Relaxed structures: Al0.875Ga0.125P0.8125Sb0.1875/Al0.6875Ga0.3125As0.0625P0.9375 on AlAs0.4375P0.5625(001)

Each layer is strained to the substrate's lattice, and an alloy is one quasirandom cell.

Bulk Al0.875Ga0.125P0.8125Sb0.1875, strained in its (001) plane (14 Al, 2 Ga, 13 P and 3 Sb atoms), relaxed in r2SCAN+rVV10:
32
Lattice="7.8517 0 0 0 7.8517 0 0 0 11.2305" pbc="T T T"
Al 0.127 0.014 0.554
Al 3.789 7.845 0.586
Al 0.022 3.904 0.702
Ga 3.897 3.923 0.737
P 1.938 0.031 2.061
Sb 5.903 0.022 2.077
P 1.937 3.902 2.066
P 5.912 3.889 2.074
Al 1.839 5.872 3.345
Al 1.952 1.997 3.473
Ga 6.03 5.753 3.507
Al 5.89 2.096 3.63
P 0.048 2.009 4.913
P 3.872 2.036 4.909
P 0.069 5.835 4.907
Sb 3.888 5.854 4.912
Al 0.132 7.85 6.197
Al 3.774 0.16 6.319
Al 0.035 3.918 6.346
Al 3.912 3.803 6.476
P 1.924 0.02 7.765
Sb 5.908 0.011 7.751
P 1.941 3.905 7.759
P 5.923 3.899 7.761
Al 1.942 1.992 9.128
Al 1.963 5.856 9.101
Al 5.887 5.748 9.242
Al 5.908 2.089 9.271
P 0.047 2.01 10.53
P 3.883 2.007 10.531
P 0.046 5.838 10.527
P 3.88 5.835 10.529

Bulk Al0.6875Ga0.3125As0.0625P0.9375, strained in its (001) plane (11 Al, 1 As, 5 Ga and 15 P atoms), relaxed in r2SCAN+rVV10:
32
Lattice="7.8517 0 0 0 7.8517 0 0 0 10.7681" pbc="T T T"
Ga 0.002 3.925 0.667
Al 3.924 3.932 0.658
Al 3.925 7.845 0.659
Al 0.002 7.85 0.672
P 1.969 3.933 2.008
P 5.883 3.933 2.006
P 1.97 7.844 2.006
P 5.882 7.843 2.004
Al 2.005 1.961 3.329
Al 5.847 1.961 3.328
Al 1.964 5.889 3.366
Al 5.888 5.889 3.365
As 0.001 1.969 4.708
P 3.925 1.964 4.714
P 0 5.889 4.712
P 3.926 5.887 4.713
Al 3.926 3.927 6.061
Al 7.851 3.968 6.098
Ga 0 7.817 6.091
Al 3.927 7.85 6.059
P 1.97 3.933 7.414
P 5.88 3.932 7.416
P 1.968 7.845 7.414
P 5.883 7.845 7.416
Ga 1.96 1.963 8.75
Ga 5.891 1.963 8.751
Ga 1.967 5.888 8.76
Al 5.885 5.887 8.76
P 0 1.961 10.097
P 3.925 1.961 10.095
P 0.001 5.889 10.096
P 3.926 5.89 10.094

A superlattice of the two layers (38 Al, 2 As, 10 Ga, 41 P and 5 Sb atoms), relaxed in r2SCAN:
96
Lattice="7.8517 0 0 0 7.8517 0 0 0 33.0016" pbc="T T T"
Al 0.135 7.837 0.621
Al 3.785 7.846 0.64
Ga 3.935 3.927 0.747
Al 7.843 3.931 0.729
P 1.943 0.027 2.116
Sb 5.902 0.024 2.123
P 1.944 3.903 2.056
P 5.912 3.895 2.124
Al 1.846 5.855 3.37
Al 1.952 2.01 3.492
Ga 6.025 5.758 3.551
Al 5.892 2.098 3.667
P 0.052 2.013 4.937
P 3.869 2.04 4.931
P 0.074 5.832 4.932
Sb 3.884 5.852 4.946
Al 0.134 7.85 6.215
Al 3.77 0.164 6.338
Al 0.035 3.918 6.369
Al 3.911 3.801 6.501
P 1.923 0.019 7.78
Sb 5.907 0.01 7.766
P 1.94 3.904 7.775
P 5.922 3.898 7.777
Al 1.942 1.99 9.136
Al 1.962 5.855 9.11
Al 5.907 2.09 9.283
Al 5.887 5.745 9.256
P 0.05 2.013 10.533
P 3.878 2.006 10.536
P 0.048 5.833 10.533
P 3.875 5.832 10.535
Al 0.124 0.015 11.775
Al 3.786 7.843 11.813
Al 0.035 3.9 11.94
Ga 3.883 3.92 11.973
P 1.931 0.03 13.277
Sb 5.903 0.023 13.289
P 1.934 3.899 13.335
P 5.911 3.884 13.279
Al 1.823 5.898 14.586
Al 1.951 1.963 14.719
Ga 6.028 5.743 14.7
Al 5.886 2.102 14.833
P 0.02 1.987 16.128
P 3.894 1.995 16.131
P 0.033 5.866 16.126
Sb 3.902 5.874 16.108
Al 7.849 0.008 17.465
Ga 0.039 3.922 17.509
Al 3.934 0.134 17.576
Al 3.898 3.808 17.624
P 1.942 0.016 18.862
P 5.915 0.02 18.867
P 1.942 3.913 18.932
P 5.917 3.914 18.872
Al 1.972 1.948 20.235
Al 5.885 1.965 20.218
Al 1.963 5.906 20.226
Al 5.892 5.894 20.207
As 0 1.964 21.628
P 3.932 1.962 21.569
P 3.932 5.893 21.561
P 7.849 5.894 21.569
Al 3.928 3.93 22.914
Al 3.931 7.85 22.916
Al 0 3.983 22.972
Ga 7.849 7.802 22.973
P 1.975 3.939 24.276
P 5.877 3.937 24.278
P 1.974 7.842 24.277
P 5.878 7.84 24.279
Ga 1.962 1.964 25.61
Ga 5.891 1.959 25.606
Ga 1.973 5.89 25.625
Al 5.884 5.891 25.621
P 3.929 1.957 26.952
P 7.849 1.957 26.955
P 3.932 5.896 26.952
P 7.851 5.895 26.954
Al 3.937 3.935 28.265
Ga 7.84 3.925 28.283
Al 3.925 7.842 28.289
Al 0.003 7.85 28.31
P 1.975 3.935 29.58
P 5.876 3.937 29.637
P 1.977 7.839 29.644
P 5.876 7.838 29.64
Al 2.017 1.996 30.917
Al 5.833 1.961 30.953
Al 1.966 5.85 30.969
Al 5.885 5.888 31.008
As 0.017 1.989 32.275
P 3.907 1.986 32.34
P 0.02 5.858 32.331
P 3.905 5.86 32.343
